Relaxed surfaces of Ti2NbTa (Fm-3m)

Miller indices refer to the conventional cell with roughly a = 6.5 Å. A slab's termination, or an adsorbate's site, needn't be the most stable one. Unless it was free, the lattice is the bulk crystal's, which may come from another functional.

A (110) slab (4 Nb, 4 Ta and 8 Ti atoms), relaxed in r2SCAN with the first 8 atoms held:
16
Lattice="4.6484 0 0 0 6.5738 0 0 0 21.8726" pbc="T T F"
Nb 2.324 0 9.774
Ti 0 1.643 9.774
Ta 2.324 3.287 9.774
Ti 0 4.93 9.774
Ta 0 0 12.098
Ti 2.324 1.643 12.098
Nb 0 3.287 12.098
Ti 2.324 4.93 12.098
Ta 0 0 7.63
Ti 2.324 1.619 7.571
Ti 2.324 4.955 7.571
Nb 0 3.287 7.691
Nb 2.324 0 14.181
Ta 2.324 3.287 14.243
Ti 0 1.668 14.302
Ti 0 4.906 14.302

A (110) slab (4 Nb, 4 Ta and 8 Ti atoms), relaxed in r2SCAN with the first 8 atoms held:
16
Lattice="4.6484 0 0 0 6.5738 0 0 0 21.8726" pbc="T T F"
Ti 2.324 1.619 6.321
Ti 2.324 4.955 6.321
Ta 0 0 6.38
Nb 0 3.287 6.441
Nb 2.324 0 8.524
Ti 0 1.643 8.524
Ta 2.324 3.287 8.524
Ti 0 4.93 8.524
Ti 2.324 1.627 10.805
Ti 2.324 4.947 10.805
Ta 0 0 10.986
Nb 0 3.287 10.95
Nb 2.324 0 12.914
Ta 2.324 3.287 12.918
Ti 0 1.674 13.173
Ti 0 4.9 13.173

A (110) slab with H added as an adsorbate (1 H, 8 Nb, 8 Ta and 16 Ti atoms), relaxed in r2SCAN with the first 16 atoms held:
33
Lattice="4.6484 6.5738 0 -4.6484 6.5738 0 0 0 21.8726" pbc="T T F"
Ti -2.324 4.955 6.321
Ti 2.324 4.955 6.321
Ti -2.324 8.193 6.321
Ti 2.324 8.193 6.321
Ta 0 0 6.38
Nb 0 3.287 6.441
Ta 0 6.574 6.38
Nb 0 9.861 6.441
Ti 0 1.643 8.524
Ta -2.324 3.287 8.524
Ta 2.324 3.287 8.524
Ti 0 4.93 8.524
Nb -2.324 6.574 8.524
Nb 2.324 6.574 8.524
Ti 0 8.217 8.524
Ti 0 11.504 8.524
Ti -2.336 4.908 10.809
Ti 2.303 4.951 10.795
Ti -2.346 8.195 10.795
Ti 2.312 8.24 10.809
Nb 0.007 3.287 10.896
Nb -0.029 9.861 10.932
Ta -0.005 0.013 10.985
Ta -0.005 6.561 10.985
Nb -2.289 6.561 12.885
Nb 2.358 6.587 12.885
Ta -2.234 9.86 12.881
Ta -2.276 3.287 13.015
Ti 0.037 1.751 13.191
Ti 0.038 4.823 13.193
Ti 0.064 8.233 13.16
Ti 0.064 11.489 13.16
H -0.712 3.287 14.233

A (110) slab with H added as an adsorbate (1 H, 8 Nb, 8 Ta and 16 Ti atoms, net moment 0.8 μB), relaxed in r2SCAN with the first 16 atoms held:
33
Lattice="4.6484 6.5738 0 -4.6484 6.5738 0 0 0 21.8726" pbc="T T F"
Ti -2.324 4.955 6.321
Ti 2.324 4.955 6.321
Ti -2.324 8.193 6.321
Ti 2.324 8.193 6.321
Ta 0 0 6.38
Nb 0 3.287 6.441
Ta 0 6.574 6.38
Nb 0 9.861 6.441
Ti 0 1.643 8.524
Ta -2.324 3.287 8.524
Ta 2.324 3.287 8.524
Ti 0 4.93 8.524
Nb -2.324 6.574 8.524
Nb 2.324 6.574 8.524
Ti 0 8.217 8.524
Ti 0 11.504 8.524
Ti -2.331 4.939 10.835
Ti 2.323 4.939 10.801
Ti -2.332 8.194 10.786
Ti 2.312 8.208 10.793
Nb 0.001 9.862 10.95
Nb -0.008 3.288 10.957
Ta -0.011 6.568 10.99
Ta 4.646 6.575 10.986
Nb 2.31 6.609 12.899
Ta -2.339 9.812 12.895
Nb -2.348 6.531 13.005
Ta 2.293 9.894 13.008
Ti 0.05 4.899 13.149
Ti -0.02 1.671 13.189
Ti -0.016 8.229 13.183
Ti -0.032 11.479 13.157
H -2.883 4.89 14.135

A (110) slab with H added as an adsorbate (1 H, 8 Nb, 8 Ta and 16 Ti atoms, net moment 0.2 μB), relaxed in r2SCAN with the first 16 atoms held:
33
Lattice="4.6484 6.5738 0 -4.6484 6.5738 0 0 0 21.8726" pbc="T T F"
Ti -2.324 4.955 6.321
Ti 2.324 4.955 6.321
Ti -2.324 8.193 6.321
Ti 2.324 8.193 6.321
Ta 0 0 6.38
Nb 0 3.287 6.441
Ta 0 6.574 6.38
Nb 0 9.861 6.441
Ti 0 1.643 8.524
Ta -2.324 3.287 8.524
Ta 2.324 3.287 8.524
Ti 0 4.93 8.524
Nb -2.324 6.574 8.524
Nb 2.324 6.574 8.524
Ti 0 8.217 8.524
Ti 0 11.504 8.524
Ti -2.324 4.945 10.827
Ti 2.324 4.942 10.804
Ti -2.324 8.214 10.778
Ti 2.324 8.188 10.781
Nb -0.01 3.294 10.964
Ta -4.64 6.567 10.995
Ta -0.008 6.567 10.995
Nb 0.01 9.868 10.964
Nb 2.324 6.592 12.906
Ta -2.324 9.84 12.904
Ta -2.324 3.287 12.974
Nb -2.324 6.571 12.987
Ti 0.005 1.663 13.186
Ti -0.015 4.906 13.181
Ti -0.005 8.237 13.186
Ti 0.015 11.479 13.181
H -2.324 4.896 14.14

A (110) slab (8 Nb, 8 Ta and 16 Ti atoms), relaxed in r2SCAN with the first 16 atoms held:
32
Lattice="4.6484 6.5738 0 -4.6484 6.5738 0 0 0 21.8726" pbc="T T F"
Ti -2.324 4.955 6.321
Ti 2.324 4.955 6.321
Ti -2.324 8.193 6.321
Ti 2.324 8.193 6.321
Ta 0 0 6.38
Nb 0 3.287 6.441
Ta 0 6.574 6.38
Nb 0 9.861 6.441
Ti 0 1.643 8.524
Ta -2.324 3.287 8.524
Ta 2.324 3.287 8.524
Ti 0 4.93 8.524
Nb -2.324 6.574 8.524
Nb 2.324 6.574 8.524
Ti 0 8.217 8.524
Ti 0 11.504 8.524
Ti -2.326 4.946 10.809
Ti 2.324 4.947 10.808
Ti -2.325 8.2 10.808
Ti 2.323 8.202 10.809
Ta -0.001 0.002 10.989
Nb -0.001 3.287 10.954
Ta -0.001 6.572 10.989
Nb -0.001 9.861 10.964
Ta 2.32 3.286 12.914
Nb -2.327 6.573 12.921
Nb 2.321 6.574 12.921
Ta 2.321 9.861 12.922
Ti -0.007 1.672 13.173
Ti -0.006 4.903 13.175
Ti 0 8.242 13.178
Ti 0 11.48 13.178
